Relaxed structures from a DFT study of the aqueous cleavage of the Ge-Ge bond of GeH2(GeH3)-GeH3 (a cluster model of germanium) by HCl; 3 further explicit waters, its parts already together

They can include metastable forms and fragments. Learned potentials proposed many of the starting structures.

The reactants' complex (1 Cl, 3 Ge, 15 H and 3 O atoms, singlet), relaxed in B3LYP-D4 in a continuum of water:
22
pbc="F F F"
Ge -0.964 -1.994 -1.615
Ge -1.665 0.19 -0.791
Ge -0.352 1.956 -1.838
Cl -0.091 0.281 3.885
O 1.288 1.808 1.592
O 1.921 -0.274 0.339
O 0.699 -1.87 1.838
H 0.569 -2.021 -1.804
H -1.618 -2.309 -2.976
H -1.338 -3.117 -0.623
H -3.166 0.405 -1.091
H -1.488 0.249 0.74
H -0.946 2.357 -3.204
H 1.095 1.47 -2.071
H -0.29 3.215 -0.945
H 0.647 2.37 1.127
H 0.79 1.41 2.358
H 1.398 -1 0.896
H 1.575 -0.282 -0.572
H 1.663 0.647 0.781
H -0.098 -2.252 1.436
H 0.37 -1.24 2.537

The products' complex (1 Cl, 3 Ge, 15 H and 3 O atoms, singlet), relaxed in B3LYP-D4 in a continuum of water:
22
pbc="F F F"
Ge -1.886 -0.76 0.7
Ge 0.373 -1.178 1.499
Ge 0.416 3.206 1.106
Cl 0.533 0.184 3.35
O 0.72 1.049 -1.826
O 0.22 -1.458 -2.845
O 0.401 -2.849 -0.508
H -1.84 -0.103 -0.69
H -2.627 0.166 1.682
H -2.635 -2.103 0.6
H 1.551 -0.63 0.685
H 0.656 -2.521 2.183
H 1.759 2.472 0.969
H -0.734 2.251 0.75
H 0.243 3.713 2.548
H 1.288 0.903 -1.053
H 0.394 4.408 0.142
H 0.318 -2.384 -1.379
H 0.924 -1.682 -3.472
H 0.43 -0.542 -2.537
H -0.366 -3.439 -0.463
H -0.135 1.298 -1.439

A reactant or product on its own (1 Cl, 2 Ge and 5 H atoms, singlet), relaxed in B3LYP-D4 in a continuum of water:
8
pbc="F F F"
Cl 2.215 1.509 0.283
Ge 0.075 0.96 0.66
Ge -0.339 -1.059 -0.636
H 0.013 0.797 2.189
H -0.699 2.211 0.211
H -0.072 -0.758 -2.121
H 0.61 -2.166 -0.146
H -1.803 -1.494 -0.441
